Relaxed surfaces of ScTc2 (P63/mmc)

Miller indices refer to the conventional cell with roughly a = 5.2 Å, c = 8.6 Å. A slab's termination, or an adsorbate's site, needn't be the most stable one. Unless it was free, the lattice is the bulk crystal's, which may come from another functional.

A (10-10) slab with Sc6 beyond the crystal's formula (Sc16Tc20), relaxed in r2SCAN:
36
Lattice="5.2092 0 0 0 8.5645 0 0 0 27.0326" pbc="T T F"
Sc 2.605 2.141 7.302
Sc 2.605 6.423 7.271
Sc 0.001 4.513 7.695
Sc 0.001 8.334 7.695
Tc 5.208 2.141 8.631
Tc 2.606 0.071 9.008
Tc 2.606 4.212 9.008
Tc 1.241 6.423 9.703
Tc 3.97 6.423 9.703
Tc 2.605 2.141 10.285
Sc 0 0.499 10.644
Sc 0 3.783 10.644
Tc 0 6.423 11.933
Sc 2.605 4.834 12.024
Sc 2.605 8.013 12.024
Tc 1.395 2.141 12.723
Tc 3.814 2.141 12.723
Tc 0 0 13.516
Tc 0 4.282 13.516
Tc 1.395 6.423 14.31
Tc 3.814 6.423 14.31
Sc 2.604 0.552 15.009
Sc 2.604 3.731 15.009
Tc 0 2.141 15.1
Sc 0 4.781 16.388
Sc 0 8.065 16.388
Tc 2.604 6.423 16.748
Tc 1.239 2.141 17.329
Tc 3.968 2.141 17.329
Tc 2.604 4.353 18.024
Tc 2.604 8.494 18.024
Tc 0.001 6.423 18.401
Sc 5.209 0.231 19.337
Sc 5.209 4.051 19.337
Sc 2.604 6.423 19.73
Sc 2.604 2.141 19.762

A (10-10) slab with Sc9 beyond the crystal's formula (Sc30Tc42), relaxed in r2SCAN:
72
Lattice="5.2092 0 0 0 17.129 0 0 0 27.0326" pbc="T T F"
Sc 2.604 6.489 7.226
Sc 2.603 14.918 7.223
Sc 2.604 10.696 7.281
Sc 5.207 16.752 7.645
Sc 5.208 4.659 7.65
Sc 5.208 8.305 7.677
Sc 5.207 13.103 7.675
Tc 1.184 2.142 8.311
Tc 4.021 2.143 8.31
Tc 5.206 10.701 8.612
Tc 2.603 0.038 8.976
Tc 2.604 4.253 8.986
Tc 2.604 8.629 8.991
Tc 2.603 12.763 8.982
Tc 1.253 6.419 9.699
Tc 3.954 6.419 9.699
Tc 1.259 14.99 9.691
Tc 3.948 14.99 9.691
Tc 2.605 10.696 10.267
Sc 5.208 0.572 10.565
Tc 2.604 2.146 10.6
Sc 5.208 3.72 10.569
Sc 0 9.046 10.626
Sc 0 12.35 10.619
Tc 0 6.419 11.932
Tc 5.209 14.992 11.892
Sc 2.604 4.837 12.034
Sc 2.604 8.01 12.022
Sc 2.604 13.391 11.996
Sc 2.604 16.583 12.008
Tc 1.393 10.694 12.707
Tc 3.816 10.694 12.706
Tc 1.343 2.153 12.787
Tc 3.866 2.153 12.787
Tc 0 0 13.516
Tc 0 4.32 13.531
Tc 0 8.564 13.516
Tc 0 12.809 13.502
Tc 1.343 14.976 14.246
Tc 3.867 14.976 14.246
Tc 1.393 6.435 14.327
Tc 3.816 6.435 14.326
Sc 2.605 0.546 15.024
Sc 2.605 3.738 15.037
Sc 2.605 9.119 15.011
Sc 2.605 12.292 14.998
Tc 0.001 2.137 15.141
Tc 0 10.71 15.101
Sc 0 4.779 16.414
Sc 0 8.083 16.407
Tc 2.605 14.983 16.433
Sc 0.001 13.409 16.463
Sc 0.001 16.557 16.468
Tc 2.605 6.433 16.765
Tc 1.261 2.139 17.342
Tc 3.951 2.139 17.342
Tc 1.256 10.71 17.333
Tc 3.956 10.71 17.333
Tc 2.606 8.5 18.042
Tc 2.606 12.876 18.046
Tc 2.606 4.366 18.05
Tc 2.606 17.091 18.057
Tc 0.004 6.428 18.421
Tc 1.188 14.986 18.723
Tc 4.025 14.987 18.721
Sc 0.002 0.377 19.388
Sc 0.002 4.026 19.358
Sc 0.002 8.824 19.356
Sc 0.001 12.47 19.383
Sc 2.606 2.211 19.81
Sc 2.605 6.433 19.752
Sc 2.606 10.64 19.806

A (10-10) slab with Sc9 beyond the crystal's formula (Sc30Tc42), relaxed in r2SCAN:
72
Lattice="5.2092 0 0 0 17.129 0 0 0 27.0326" pbc="T T F"
Sc 2.605 14.995 7.238
Sc 2.607 2.147 7.287
Sc 2.605 10.708 7.298
Sc 0.001 4.663 7.683
Sc 0 8.19 7.682
Sc 0 13.044 7.666
Sc 0 16.946 7.667
Tc 2.605 6.429 7.811
Tc 0 2.202 8.606
Tc 0 10.654 8.615
Tc 2.605 0.064 8.966
Tc 2.605 4.173 9.003
Tc 2.605 8.67 8.997
Tc 2.605 12.799 8.962
Tc 1.235 14.999 9.666
Tc 3.975 14.998 9.666
Tc 1.21 6.418 9.809
Tc 4 6.418 9.809
Tc 2.604 2.121 10.285
Tc 2.605 10.733 10.29
Sc 0 0.51 10.618
Sc 0 3.779 10.647
Sc 0 9.062 10.642
Sc 0 12.356 10.61
Tc 0 15.011 11.902
Sc 2.605 4.806 12.03
Tc 0 6.409 12.05
Sc 2.605 8.024 12.02
Sc 2.605 13.415 11.995
Sc 2.605 16.588 12.007
Tc 1.396 2.124 12.732
Tc 3.813 2.124 12.732
Tc 1.399 10.729 12.697
Tc 3.81 10.729 12.696
Tc 0 0 13.516
Tc 0 4.231 13.539
Tc 0 8.564 13.516
Tc 0 12.898 13.493
Tc 1.399 6.4 14.336
Tc 3.811 6.4 14.336
Tc 1.396 15.005 14.301
Tc 3.813 15.005 14.301
Sc 2.605 0.541 15.026
Sc 2.605 3.714 15.038
Sc 2.605 9.105 15.013
Tc 0 10.72 14.983
Sc 2.604 12.323 15.002
Tc 0 2.118 15.131
Sc 0 4.773 16.423
Sc 0 8.067 16.391
Sc 0 13.35 16.386
Sc 0 16.619 16.415
Tc 2.604 6.396 16.743
Tc 2.605 15.008 16.748
Tc 1.21 10.711 17.224
Tc 3.999 10.711 17.224
Tc 1.234 2.131 17.366
Tc 3.975 2.13 17.367
Tc 2.605 8.459 18.036
Tc 2.604 12.956 18.03
Tc 2.605 4.33 18.07
Tc 2.605 17.065 18.067
Tc 0 6.475 18.418
Tc 0 14.927 18.427
Tc 2.604 10.7 19.222
Sc 0 0.183 19.366
Sc 0 4.085 19.366
Sc 0 8.939 19.351
Sc 5.208 12.466 19.35
Sc 2.605 6.421 19.735
Sc 2.603 14.982 19.745
Sc 2.604 2.134 19.795

A (10-10) slab with Sc beyond the crystal's formula (Sc12Tc22), relaxed in r2SCAN:
34
Lattice="5.2092 0 0 0 8.5645 0 0 0 26.9302" pbc="T T F"
Sc 0 4.589 7.599
Sc 0 8.257 7.599
Tc 1.209 2.141 8.242
Tc 4 2.141 8.242
Tc 2.605 0.05 9.01
Tc 2.605 4.232 9.01
Tc 1.246 6.423 9.556
Tc 3.964 6.423 9.556
Sc 0 0.554 10.501
Sc 0 3.729 10.501
Tc 2.605 2.141 10.576
Tc 0 6.423 11.855
Sc 2.605 4.842 11.958
Sc 2.605 8.005 11.958
Tc 1.329 2.141 12.723
Tc 3.88 2.141 12.723
Tc 0 0 13.465
Tc 0 4.282 13.465
Tc 1.329 6.423 14.207
Tc 3.88 6.423 14.207
Sc 2.605 0.56 14.972
Sc 2.605 3.722 14.972
Tc 0 2.141 15.075
Sc 0 4.836 16.429
Tc 2.605 6.423 16.354
Sc 0 8.011 16.429
Tc 1.246 2.141 17.374
Tc 3.964 2.141 17.374
Tc 2.605 4.332 17.92
Tc 2.605 8.515 17.92
Tc 1.209 6.423 18.689
Tc 4 6.423 18.689
Sc 0 0.307 19.331
Sc 0 3.975 19.331

A (10-10) slab with Sc3 beyond the crystal's formula (Sc14Tc22), relaxed in r2SCAN:
36
Lattice="5.2092 0 0 0 8.5645 0 0 0 27.0326" pbc="T T F"
Sc 2.605 6.423 7.178
Sc 0 4.675 7.618
Sc 0 8.172 7.618
Tc 1.173 2.141 8.301
Tc 4.036 2.141 8.301
Tc 2.605 0.04 8.964
Tc 2.605 4.242 8.964
Tc 1.268 6.423 9.681
Tc 3.941 6.423 9.681
Sc 0 0.551 10.547
Sc 0 3.731 10.547
Tc 2.605 2.141 10.586
Tc 0 6.423 11.894
Sc 2.605 4.831 12.01
Sc 2.605 8.016 12.01
Tc 1.339 2.141 12.77
Tc 3.87 2.141 12.77
Tc 0 0 13.516
Tc 0 4.282 13.516
Tc 1.339 6.423 14.263
Tc 3.87 6.423 14.263
Sc 2.605 0.548 15.023
Sc 2.605 3.734 15.023
Tc 0 2.141 15.139
Tc 2.605 6.423 16.447
Sc 0 4.834 16.486
Sc 0 8.013 16.486
Tc 1.268 2.141 17.352
Tc 3.941 2.141 17.352
Tc 2.605 4.322 18.069
Tc 2.605 8.525 18.069
Tc 1.173 6.423 18.732
Tc 4.036 6.423 18.732
Sc 0 0.393 19.414
Sc 0 3.89 19.414
Sc 2.605 2.141 19.854

A (10-10) slab with Sc7 beyond the crystal's formula (Sc24Tc34), relaxed in r2SCAN:
58
Lattice="8.5645 0 0 0 10.4185 0 0 0 25.4264" pbc="T T F"
Tc 2.141 0.002 7.731
Sc 0.474 2.547 7.659
Sc 3.808 2.547 7.659
Sc 0.469 7.853 7.669
Sc 3.813 7.853 7.669
Tc 6.423 2.596 8.943
Sc 4.854 5.202 9.044
Sc 7.993 5.202 9.044
Tc 6.423 7.805 8.986
Sc 4.853 10.413 9.036
Sc 7.994 10.413 9.036
Tc 2.141 4.041 9.591
Tc 2.141 6.356 9.563
Tc 2.141 1.306 9.692
Tc 2.141 9.097 9.686
Tc 4.331 2.606 10.438
Tc 8.516 2.606 10.438
Tc 4.333 7.805 10.444
Tc 8.514 7.805 10.444
Tc 6.423 1.241 11.267
Tc 6.423 3.986 11.258
Tc 6.423 6.425 11.323
Tc 6.423 9.177 11.332
Tc 2.141 2.615 11.889
Sc 0.545 5.215 11.933
Sc 3.737 5.215 11.933
Tc 2.141 7.791 11.867
Sc 0.55 10.41 11.987
Sc 3.732 10.41 11.987
Sc 4.832 2.613 13.439
Sc 8.015 2.613 13.439
Sc 4.828 7.808 13.493
Sc 8.019 7.808 13.493
Tc 6.423 10.408 13.537
Tc 6.423 5.232 13.559
Tc 2.141 3.846 14.095
Tc 2.141 6.598 14.104
Tc 2.141 1.364 14.159
Tc 2.141 9.037 14.168
Tc 0.051 5.219 14.982
Tc 4.231 5.219 14.982
Tc 0.048 10.417 14.988
Tc 4.234 10.417 14.988
Tc 6.423 1.298 15.734
Tc 6.423 3.926 15.741
Tc 6.423 8.982 15.836
Tc 6.423 6.667 15.864
Sc 0.571 2.61 16.391
Sc 3.712 2.61 16.391
Tc 2.141 5.218 16.44
Sc 0.572 7.821 16.382
Sc 3.711 7.821 16.382
Tc 2.141 0.009 16.483
Tc 6.423 2.602 17.695
Sc 4.756 0.058 17.767
Sc 8.09 0.058 17.767
Sc 4.752 5.17 17.758
Sc 8.095 5.17 17.758

A (10-10) slab with Sc4 beyond the crystal's formula (Sc12Tc16), relaxed in r2SCAN:
28
Lattice="5.2092 0 0 0 8.5645 0 0 0 25.4264" pbc="T T F"
Sc 2.605 0.442 7.759
Sc 2.605 3.84 7.759
Tc 2.605 6.423 8.98
Sc 0 4.886 9.095
Sc 0 7.961 9.095
Tc 1.175 2.141 9.574
Tc 4.034 2.141 9.574
Tc 2.605 4.333 10.458
Tc 2.605 8.513 10.458
Tc 1.221 6.423 11.331
Tc 3.988 6.423 11.331
Tc 2.605 2.141 11.786
Sc 0 0.55 11.953
Sc 0 3.732 11.953
Sc 2.605 4.832 13.474
Sc 2.605 8.014 13.474
Tc 0 6.423 13.64
Tc 1.383 2.141 14.095
Tc 3.826 2.141 14.095
Tc 0 0.051 14.969
Tc 0 4.231 14.969
Tc 1.429 6.423 15.853
Tc 3.78 6.423 15.853
Sc 2.605 0.604 16.332
Sc 2.605 3.678 16.332
Tc 0 2.141 16.446
Sc 0 4.725 17.668
Sc 0 8.122 17.668

A (10-10) slab with Sc3 beyond the crystal's formula (Sc26Tc46), relaxed in r2SCAN:
72
Lattice="10.0243 0 0 4.6103 8.9013 0 0 0 29.9377" pbc="T T F"
Sc 6.927 7.262 7.939
Sc 4.014 2.6 9.015
Sc 11.472 6.819 9.015
Sc 6.995 4.186 9.095
Sc 14.251 8.737 9.095
Tc 4.309 5.67 9.16
Tc 11.178 2.232 9.664
Tc 9.83 4.449 9.664
Tc 2.514 0.272 9.802
Tc 8.715 6.558 9.802
Tc 9.555 8.86 10.347
Tc 12.321 4.446 10.379
Tc 8.693 2.239 10.472
Tc 6.05 6.728 10.45
Tc 7.471 0.028 11.065
Tc 6.167 2.17 11.065
Tc 4.902 4.35 11.273
Tc 13.434 6.803 11.273
Sc 0.471 0.316 11.99
Sc 3.185 1.99 11.96
Sc 7.814 4.723 11.99
Sc 10.549 6.363 11.96
Tc 7.837 7.815 12.029
Tc 10.505 3.341 12.06
Sc 5.469 0.278 13.434
Tc 5.478 3.36 13.376
Tc 12.821 7.77 13.376
Sc 8.19 1.933 13.451
Sc 2.788 4.744 13.462
Sc 5.523 6.408 13.454
Tc 11.167 2.253 14.2
Tc 9.843 4.429 14.2
Tc 8.452 6.719 14.224
Tc 7.147 8.865 14.224
Tc 0 0 14.969
Tc 3.659 2.224 14.969
Tc 7.317 4.451 14.969
Tc 10.975 6.677 14.969
Tc 7.488 0.036 15.714
Tc 6.183 2.182 15.714
Tc 4.791 4.472 15.738
Tc 3.468 6.648 15.738
Sc 9.112 2.494 16.483
Sc 11.847 4.157 16.476
Sc 6.445 6.969 16.487
Sc 9.165 8.623 16.504
Tc 1.814 1.132 16.562
Tc 9.156 5.541 16.562
Tc 6.797 1.086 17.908
Sc 6.82 4.178 17.947
Tc 4.129 5.56 17.877
Sc 14.164 8.585 17.947
Sc 4.086 2.538 17.977
Sc 11.45 6.912 17.977
Tc 1.2 2.098 18.665
Tc 9.732 4.551 18.665
Tc 8.467 6.731 18.873
Tc 7.164 8.874 18.873
Tc 8.585 2.173 19.487
Tc 5.941 6.662 19.465
Tc 5.08 0.041 19.591
Tc 2.313 4.455 19.558
Tc 5.919 2.343 20.135
Tc 12.121 8.629 20.135
Tc 4.805 4.452 20.273
Tc 3.456 6.67 20.273
Sc 0.383 0.165 20.843
Tc 10.325 3.232 20.778
Sc 7.64 4.715 20.843
Sc 3.162 2.082 20.923
Sc 10.621 6.301 20.923
Sc 7.707 1.639 21.999
